Relaxed crystal structures

Cd32Te32Cl (P-43m), no spin, relaxed in r2SCAN+rVV10:
{"group": "P-43m", "cell": {"a": 13.072}, "sites": [["Cl", "1a", 0, 0, 0], ["Cd", "4e", 0.1206, 0.1206, 0.1206], ["Cd", "4e", 0.6255, 0.6255, 0.6255], ["Cd", "12i", 0.3744, 0.3744, 0.127], ["Cd", "12i", 0.1265, 0.1265, 0.6205], ["Te", "6f", 0.263, 0, 0], ["Te", "6g", 0.2507, 0.5, 0.5], ["Te", "12h", 0.2533, 0.5, 0], ["Te", "4e", 0.2482, 0.2482, 0.2482], ["Te", "4e", 0.7502, 0.7502, 0.7502]]}

Hg8Cd24AlTe32 (Cm), no spin, relaxed in r2SCAN+rVV10:
{"group": "Cm", "cell": {"a": 18.518, "b": 18.509, "c": 13.09, "beta": 90.01}, "sites": [["Hg", "2a", 0, 0, 0], ["Hg", "2a", 0.1285, 0, 0.618], ["Hg", "2a", 0.2591, 0, 0.487], ["Hg", "2a", 0.7521, 0, 0.4968], ["Hg", "4b", 0.2524, 0.2504, 0.9969], ["Hg", "4b", 0.4989, 0.2482, 0.4936], ["Cd", "2a", 0.253, 0, 0.0011], ["Cd", "2a", 0.5046, 0, 0.4964], ["Cd", "2a", 0.751, 0, 0.9968], ["Cd", "2a", 0.9991, 0, 0.4933], ["Cd", "4b", 0.0015, 0.251, 0.9936], ["Cd", "4b", 0.1252, 0.1269, 0.2435], ["Cd", "4b", 0.1246, 0.3746, 0.7468], ["Cd", "4b", 0.1262, 0.1271, 0.748], ["Cd", "4b", 0.1271, 0.3761, 0.2453], ["Cd", "4b", 0.2511, 0.2519, 0.4947], ["Cd", "4b", 0.3736, 0.3746, 0.7466], ["Cd", "4b", 0.3761, 0.3746, 0.2455], ["Cd", "4b", 0.3766, 0.1245, 0.242], ["Cd", "4b", 0.3797, 0.1265, 0.7479], ["Al", "2a", 0.5013, 0, 0.9951], ["Te", "2a", 0.1262, 0, 0.3609], ["Te", "2a", 0.1278, 0, 0.8799], ["Te", "2a", 0.3831, 0, 0.3655], ["Te", "2a", 0.3835, 0, 0.8786], ["Te", "2a", 0.6191, 0, 0.8783], ["Te", "2a", 0.6271, 0, 0.3696], ["Te", "2a", 0.8746, 0, 0.8708], ["Te", "2a", 0.8757, 0, 0.3688], ["Te", "4b", 0.0001, 0.1282, 0.1207], ["Te", "4b", 0.002, 0.3764, 0.6207], ["Te", "4b", 0.0023, 0.3824, 0.1123], ["Te", "4b", 0.1254, 0.2514, 0.3693], ["Te", "4b", 0.1268, 0.2511, 0.8722], ["Te", "4b", 0.249, 0.3755, 0.6227], ["Te", "4b", 0.2514, 0.1257, 0.1215], ["Te", "4b", 0.2511, 0.3757, 0.121], ["Te", "4b", 0.2568, 0.1291, 0.6224], ["Te", "4b", 0.375, 0.2486, 0.3668], ["Te", "4b", 0.3767, 0.2503, 0.8719], ["Te", "4b", 0.4966, 0.3706, 0.6211]]}

HgCd3Te4 (I-42m), relaxed in r2SCAN:
{"group": "I-42m", "cell": {"a": 6.561, "c": 13.123}, "sites": [["Hg", "2a", 0, 0, 0], ["Cd", "2b", 0, 0, 0.5], ["Cd", "4d", 0, 0.5, 0.25], ["Te", "8i", 0.2494, 0.2494, 0.3747]]}
